Relaxed point defects in NiZnSb (F-43m)

Each is one defect in a periodic cell, named by the atoms that it adds and removes. Nearby atoms may have rearranged, and its site needn't be the most stable one. Unless it was free, the lattice is the bulk crystal's, which may come from another functional.

One interstitial H atom (HNi16Sb16Zn16), relaxed in r2SCAN with the lattice free:
49
Lattice="-5.8954 5.8535 5.8954 -5.9017 -5.8661 5.9017 5.9179 -5.8598 5.9242" pbc="T T T"
Ni -2.943 -0.024 2.957
Zn -4.417 -1.499 4.418
Sb -1.468 -1.497 4.425
Zn 1.487 -1.473 4.427
Sb -4.411 1.447 4.427
Zn -1.468 1.443 4.425
H -2.615 -4.447 5.572
Ni 0.038 -5.858 5.918
Ni -2.953 -3.04 5.909
Ni 2.966 -2.933 5.911
Ni -5.882 -0.03 5.894
Ni 0 -0.024 5.9
Zn -4.461 -4.428 7.418
Zn 1.522 -4.402 7.395
Sb 4.437 -4.401 7.398
Sb -4.41 -1.498 7.367
Zn -1.461 -1.499 7.374
Zn -4.404 1.444 7.361
Sb -1.47 1.447 7.368
Zn -7.366 4.38 7.365
Sb -1.396 -4.418 7.486
Ni -2.937 -0.03 8.839
Ni -5.866 2.921 8.822
Ni -2.941 -5.866 8.865
Ni -5.904 -2.942 8.86
Ni 0.052 -2.914 8.896
Zn -7.229 1.395 10.186
Sb -1.463 -7.332 10.342
Sb -4.419 -4.407 10.34
Zn -10.3 -1.471 10.327
Sb -7.368 -1.46 10.324
Zn -4.411 -1.484 10.327
Sb -1.461 -1.472 10.338
Sb -4.387 1.452 10.324
Zn -1.481 1.453 10.325
Zn -1.451 -4.407 10.362
Ni -8.836 -2.942 11.793
Ni -2.932 -2.94 11.811
Ni 0.016 -0.006 11.816
Sb -4.408 -7.336 13.281
Zn -1.453 -7.344 13.291
Zn -4.416 -4.408 13.255
Sb -1.449 -4.407 13.268
Sb -10.309 -1.471 13.266
Zn -7.371 -1.471 13.257
Sb -4.4 -1.476 13.282
Ni -2.938 -5.864 14.738
Ni -5.916 -2.92 14.724
Sb -4.507 -4.425 16.172

One interstitial N atom (NNi27Sb27Zn27), relaxed in r2SCAN with the lattice free:
82
Lattice="0.0253 8.8167 8.8357 -8.7915 8.7915 0 -17.6356 17.5304 17.7241" pbc="T T T"
Sb -4.392 4.408 1.43
Ni -5.863 8.805 2.945
Ni -8.787 11.729 2.945
Zn -4.394 4.406 4.406
Sb -1.469 4.405 4.428
Zn -7.347 7.332 4.436
Sb -4.396 7.332 4.428
Zn -10.26 10.245 4.436
Sb -7.325 10.267 4.437
Ni -5.88 5.859 5.902
Ni -8.808 8.784 5.917
Ni -2.92 8.787 5.908
Ni -11.733 11.712 5.902
Ni -5.846 11.746 5.911
Ni -8.805 14.672 5.908
Sb -7.359 7.329 7.397
Sb -10.263 10.234 7.397
Zn -7.315 10.277 7.367
Sb -4.375 10.263 7.377
Zn -10.278 13.164 7.382
Sb -7.329 13.217 7.377
Sb -10.381 16.002 7.413
Zn -13.22 16.106 7.382
Ni -5.87 8.788 8.853
Ni -8.804 11.722 8.853
Ni -11.812 14.571 8.899
Ni -8.908 17.476 9.081
Sb -7.344 10.249 10.316
Zn -4.387 10.263 10.286
Zn -7.33 13.205 10.286
Sb -10.296 13.138 10.353
Zn -10.348 16.035 10.398
Sb -13.245 16.088 10.353
Sb -7.321 16.098 10.394
Sb -10.286 19.063 10.394
Ni -5.837 11.755 11.743
Ni -8.821 14.626 11.823
Ni -17.616 17.559 11.817
Ni -11.758 17.563 11.823
Sb -7.29 13.224 13.227
Zn -16.122 19.053 13.167
Sb -13.159 19.093 13.227
Zn -10.333 13.188 13.264
Zn -13.196 16.051 13.264
Sb -10.271 16.112 13.31
Ni -14.57 17.582 14.657
Ni -17.593 20.605 14.657
Ni -20.551 23.416 14.785
Sb -15.83 19.345 15.92
Sb -13.245 16.111 16.242
Zn -16.228 16.175 16.182
Zn -19 18.948 16.182
Zn -13.087 19.026 16.228
Sb -19.064 21.931 16.242
Sb -13.203 21.972 16.218
Zn -16.149 22.088 16.228
Zn -19.067 24.9 16.236
N -17.211 17.964 16.331
Zn -22.028 21.939 16.251
Ni -20.513 20.43 17.695
Ni -14.665 20.51 17.74
Ni -17.608 23.444 17.71
Ni -23.536 23.454 17.695
Ni -20.522 26.359 17.71
Zn -16.167 19.008 19.178
Zn -19.082 21.949 19.183
Sb -16.167 21.951 19.192
Zn -13.221 21.954 19.219
Zn -22.018 24.884 19.183
Sb -19.072 24.895 19.193
Zn -16.135 24.914 19.178
Sb -22.015 27.8 19.192
Zn -19.053 27.832 19.178
Ni -20.555 23.411 20.654
Ni -14.698 23.429 20.672
Ni -20.538 29.269 20.672
Zn -16.166 21.958 22.148
Zn -19.071 24.895 22.142
Zn -22.009 27.801 22.148
Sb -16.151 24.907 22.153
Sb -19.059 27.815 22.153
Sb -22.018 30.74 22.153

One interstitial F atom (FNi27Sb27Zn27), relaxed in r2SCAN with the lattice free:
82
Lattice="8.8332 8.8331 0.0004 8.834 -0.0004 8.8339 -17.6674 -17.6659 -17.6676" pbc="T T T"
Zn -16.143 -16.208 -16.212
Zn -13.204 -13.244 -16.194
Zn -10.273 -10.313 -16.194
Sb -13.212 -13.252 -13.256
Zn -10.266 -13.25 -13.257
Sb -10.266 -10.306 -13.256
Zn -13.204 -16.189 -13.25
Zn -7.328 -10.314 -13.249
Sb -7.326 -7.358 -13.25
Ni -11.722 -11.796 -11.799
Ni -8.794 -8.836 -11.784
Ni -5.849 -5.891 -11.783
Zn -10.272 -16.189 -10.318
Sb -10.266 -13.252 -10.31
Zn -7.328 -13.245 -10.318
Zn -10.258 -10.315 -10.318
Sb -7.319 -10.305 -10.309
Zn -4.376 -10.307 -10.312
Zn -7.322 -7.363 -10.311
Sb -4.379 -7.365 -10.309
Zn -4.371 -4.425 -10.317
Ni -5.849 -14.675 -8.839
Ni -8.793 -11.781 -8.839
Ni -5.849 -8.835 -8.839
Ni -2.904 -5.89 -8.839
Sb -7.327 -13.247 -7.361
Zn -7.321 -10.308 -7.367
Sb -4.379 -10.306 -7.368
Sb -7.319 -7.365 -7.369
Zn -4.376 -7.362 -7.367
Sb -1.438 -7.358 -7.361
Sb -4.371 -4.424 -7.361
Zn -1.432 -4.419 -7.367
Sb -1.427 -1.48 -7.361
Ni -5.849 -11.781 -5.894
Ni -2.904 -8.835 -5.894
Ni -5.848 -5.89 -5.894
Ni 0.038 -5.89 -5.891
Ni -2.902 -2.949 -5.891
Ni 0.04 -0.002 -5.893
Zn -4.37 -10.315 -4.429
Sb -4.371 -7.358 -4.427
Zn -1.432 -7.365 -4.421
Zn -4.377 -4.419 -4.422
Sb -1.432 -4.419 -4.421
Zn 1.513 -4.42 -4.421
Zn -1.432 -1.474 -4.421
Sb 1.507 -1.48 -4.427
Zn 1.505 1.477 -4.429
Ni -2.902 -5.889 -2.951
Ni 0.038 -2.95 -2.951
Ni 2.984 -0.002 -2.999
Sb -1.426 -7.358 -1.482
Zn -1.432 -4.42 -1.476
Sb 1.508 -4.425 -1.482
Sb -1.437 -1.48 -1.483
Zn 1.525 -1.463 -1.466
Sb 4.48 -1.498 -1.5
Zn 4.446 1.457 -1.465
Sb 4.463 4.419 -1.483
Ni 0.04 -5.891 -0.005
Ni 2.985 -2.994 -0.004
F 2.985 0.008 -0.015
Ni 5.978 -0.004 -0.004
Ni 5.929 5.886 -0.005
Zn 1.506 -4.426 1.474
Sb 1.49 -1.497 1.489
Zn 4.447 -1.463 1.456
Sb 4.48 1.493 1.491
Zn 7.409 1.476 1.475
Sb 7.402 4.414 1.466
Ni 5.945 2.958 2.955
Ni 8.858 5.872 2.954
Ni 11.819 8.83 2.987
Sb 4.463 -1.48 4.417
Sb 7.401 1.468 4.412
Sb 10.348 4.415 4.411
Ni 5.93 -0.003 5.884
Ni 8.856 2.959 5.866
Ni 11.819 5.885 5.884
Sb 10.322 1.494 7.332
Ni 17.66 8.831 8.828

One interstitial B atom (BNi27Sb27Zn27), relaxed in r2SCAN with the lattice free:
82
Lattice="0.0331 8.7903 8.9874 -8.7572 8.7573 0.0001 -17.5145 17.5143 17.9749" pbc="T T T"
Sb -1.413 1.423 1.444
Sb -4.415 4.425 1.444
Sb -7.292 7.303 1.999
Sb -1.474 4.364 4.413
Zn -4.389 4.399 4.475
Zn -10.196 10.206 4.475
Sb -4.33 7.307 4.563
Sb -7.288 10.265 4.563
Zn -7.293 7.302 4.743
Ni -8.771 8.781 6.035
Ni -11.671 11.682 5.953
Ni -14.571 14.581 6.035
Zn -10.204 13.148 7.435
Sb -10.228 10.238 7.501
Zn -7.282 10.249 7.506
Sb -4.345 10.25 7.498
Sb -13.114 13.124 7.501
Sb -7.325 13.176 7.466
Sb -10.177 16.027 7.466
Sb -16.05 16.06 7.536
Zn -13.103 16.071 7.506
Ni -5.811 8.784 8.988
Ni -8.765 11.724 8.983
Ni -11.628 14.587 8.983
Zn -16.05 16.06 10.423
Zn -10.226 10.236 10.468
Sb -7.284 10.252 10.46
Zn -4.341 10.254 10.473
Zn -13.116 13.126 10.468
Sb -10.2 13.152 10.525
Zn -7.322 13.166 10.504
Zn -10.186 16.031 10.504
Sb -13.1 16.068 10.46
Ni -5.818 11.746 11.941
Ni -14.561 14.571 11.927
Ni -17.538 17.548 11.927
Ni -11.607 17.534 11.941
Ni -20.428 20.439 12.01
Ni -8.796 14.556 12.122
Sb -16.049 16.06 13.292
Zn -13.102 16.069 13.413
Zn -16.041 19.007 13.413
Sb -13.077 19.032 13.401
Sb -13.141 13.151 13.494
Sb -18.959 18.968 13.494
Zn -18.99 21.876 13.544
Sb -10.223 16.089 13.551
Sb -16.021 21.887 13.551
Ni -14.521 17.589 14.828
Ni -17.499 20.408 15.014
Ni -20.458 23.368 15.014
Zn -16.047 16.062 15.871
Zn -13.105 19.004 16.422
Sb -13.134 16.124 16.455
Zn -18.937 18.947 16.513
Sb -15.985 18.976 16.455
Zn -21.92 21.929 16.513
Sb -18.964 21.903 16.486
Zn -16.027 21.903 16.493
Zn -18.963 24.839 16.493
Ni -11.681 17.564 17.97
Ni -20.428 20.438 17.973
Ni -14.545 20.428 17.97
Ni -17.498 23.369 17.976
Ni -23.475 23.481 17.973
Ni -26.143 26.149 17.973
Sb -16.025 21.9 19.448
Sb -18.966 24.841 19.448
Zn -18.968 21.899 19.46
Zn -21.882 24.878 19.49
Zn -24.746 27.742 19.49
Sb -21.865 27.759 19.512
Ni -17.491 20.407 20.928
Ni -20.46 23.376 20.928
Ni -23.269 26.354 21.108
Zn -16.026 21.902 22.4
Zn -18.964 24.841 22.4
Zn -21.833 27.791 22.531
Ni -17.544 23.322 23.814
Ni -20.366 26.299 24.001
Ni -23.325 29.258 24.001
B -24.783 33.598 26.821

One interstitial O atom (Ni27OSb27Zn27), relaxed in r2SCAN with the lattice free:
82
Lattice="8.8185 -0.0016 -8.8273 -8.8401 8.8297 -0.0201 17.6603 17.6795 -17.6279" pbc="T T T"
Zn 19.145 22.098 -24.983
Zn 16.195 25.027 -24.998
Zn 22.074 16.219 -22.129
Zn 19.091 19.213 -22.091
Sb 16.19 19.158 -22.029
Sb 13.243 22.102 -22.043
Zn 16.21 22.114 -22.028
Ni 20.451 17.667 -20.744
Ni 14.72 17.663 -20.581
Ni 11.775 20.6 -20.583
Zn 16.191 13.239 -19.099
Zn 13.244 16.199 -19.118
Sb 16.187 16.2 -19.1
Zn 19.058 16.211 -19.118
Zn 10.283 19.136 -19.119
Sb 13.254 19.127 -19.108
Zn 16.189 19.142 -19.094
Zn 13.272 21.99 -19.088
Sb 10.303 22.085 -19.119
Ni 14.737 14.723 -17.628
Ni 11.781 17.662 -17.646
Ni 8.855 20.637 -17.631
Sb 10.311 13.235 -16.171
Zn 13.27 13.253 -16.161
Zn 10.318 16.195 -16.192
Sb 13.265 16.203 -16.178
Zn 13.269 19.141 -16.179
Sb 10.33 19.153 -16.173
Sb 7.386 22.112 -16.155
Sb 13.285 10.361 -16.087
Sb 7.424 16.169 -16.116
Zn 7.426 19.191 -16.105
Ni 11.799 8.833 -14.7
Ni 8.84 11.752 -14.708
Ni 5.894 14.693 -14.704
Ni 11.785 14.711 -14.712
Ni 8.863 17.686 -14.673
Ni 5.918 20.662 -14.658
Sb 10.257 16.135 -13.279
Zn 10.319 7.361 -13.226
Zn 7.363 10.283 -13.23
Sb 10.322 10.3 -13.219
Zn 4.417 13.236 -13.241
Sb 7.369 13.227 -13.23
Zn 10.317 13.222 -13.224
Sb 4.427 16.188 -13.237
Zn 7.348 16.192 -13.22
Zn 4.428 19.144 -13.241
Ni 5.912 11.765 -11.771
Ni 2.955 14.714 -11.763
Ni 8.824 14.703 -11.755
Ni 8.839 8.831 -11.744
Zn 4.181 10.54 -10.554
Sb 7.359 4.426 -10.281
Zn 7.361 7.356 -10.252
Sb 7.415 10.33 -10.251
Zn 1.479 13.24 -10.296
Sb 4.44 13.273 -10.28
Sb 1.476 16.19 -10.292
O 4.666 8.868 -9.779
Ni 5.904 2.928 -8.819
Ni 2.947 5.873 -8.832
Ni -0.001 8.819 -8.835
Ni 2.956 11.779 -8.8
Ni 0.016 14.702 -8.82
Ni 6.093 8.853 -8.583
Sb 4.438 4.418 -7.359
Sb 1.505 7.376 -7.364
Sb -1.46 10.295 -7.365
Zn 1.5 10.285 -7.361
Zn -1.457 13.222 -7.355
Zn 4.447 7.338 -7.33
Ni 2.963 2.952 -5.895
Ni 0.025 5.908 -5.883
Ni -2.929 8.82 -5.909
Sb 4.426 1.463 -4.445
Sb 1.496 4.433 -4.403
Sb -1.455 7.378 -4.405
Ni 0.005 2.96 -2.927
Ni -2.924 5.906 -2.935
Sb -4.686 7.155 -1.75
Sb 1.46 1.471 -1.469

One interstitial C atom (CNi27Sb27Zn27), relaxed in r2SCAN with the lattice free:
82
Lattice="-8.9853 -0.0312 8.7879 0 8.7567 8.7567 17.9706 17.6384 -17.6385" pbc="T T T"
Zn 13.537 16.177 -13.277
Zn 16.478 19.114 -13.284
Sb 10.513 13.226 -10.271
Zn 11.024 16.162 -10.332
Zn 13.537 19.108 -10.347
Zn 16.438 22.011 -10.3
Zn 10.44 19.041 -7.453
Zn 7.5 10.302 -7.373
Sb 10.513 16.102 -7.396
Sb 13.469 19.073 -7.421
Zn 13.42 21.979 -7.392
Zn 16.438 24.887 -7.424
Ni 8.982 14.667 -5.963
Ni 11.951 17.618 -5.98
Sb 7.453 10.283 -4.453
Zn 7.5 13.203 -4.471
Sb 7.502 16.141 -4.488
Zn 10.462 16.145 -4.487
Sb 10.474 19.077 -4.49
Zn 10.44 22.04 -4.454
Sb 13.469 22.008 -4.486
Zn 4.502 4.436 -4.419
Ni 5.861 8.874 -3.043
Ni 6.033 14.648 -3.026
Ni 8.978 17.615 -3.027
Ni 11.951 20.567 -3.03
Sb 7.502 19.075 -1.554
Zn 10.462 19.074 -1.558
C 9.094 24.919 -1.575
Zn 4.225 7.343 -1.512
Sb 4.424 10.301 -1.515
Zn 4.552 13.185 -1.528
Sb 4.65 16.131 -1.544
Zn 7.531 16.131 -1.544
Ni 6.033 17.613 -0.061
Ni 8.982 20.55 -0.08
Ni 2.944 8.823 -0.032
Ni 3.12 14.609 -0.022
Sb 1.488 4.396 1.434
Sb -1.483 7.332 1.432
Zn 1.477 7.328 1.431
Zn 4.502 10.249 1.394
Sb 1.476 10.278 1.423
Zn 1.536 13.186 1.402
Sb 4.561 13.163 1.424
Zn 4.552 16.115 1.402
Sb 7.453 21.978 1.366
Ni 5.971 20.509 2.835
Ni -0.002 2.933 2.897
Ni -2.958 5.865 2.929
Ni -0.003 8.807 2.907
Ni 3.02 11.721 2.866
Sb -4.425 1.491 4.339
Zn -1.533 7.374 4.337
Sb 1.528 7.372 4.34
Zn 1.536 10.257 4.33
Sb 1.476 13.164 4.309
Sb 4.424 16.102 4.286
Zn 4.435 19.07 4.274
Sb -1.438 4.444 4.409
Ni -5.866 0.045 5.785
Ni -2.958 2.965 5.829
Ni -0.003 11.68 5.78
Ni 2.944 14.619 5.764
Ni -0.023 6.025 5.989
Sb 1.528 10.247 7.215
Zn -1.533 10.25 7.213
Sb 1.444 16.099 7.244
Sb -4.561 4.353 7.279
Sb -1.993 7.311 7.276
Sb -1.483 13.155 7.255
Zn 1.477 13.157 7.259
Ni -0.023 8.598 8.562
Ni -2.958 11.658 8.723
Ni -0.007 14.616 8.728
Ni -6.02 2.876 8.762
Ni -3.124 5.78 8.807
Sb -1.438 10.179 10.143
Sb -4.561 7.308 10.234
Zn -1.492 13.147 10.196
Ni -2.958 8.758 11.622
Ni -6.02 5.825 11.711
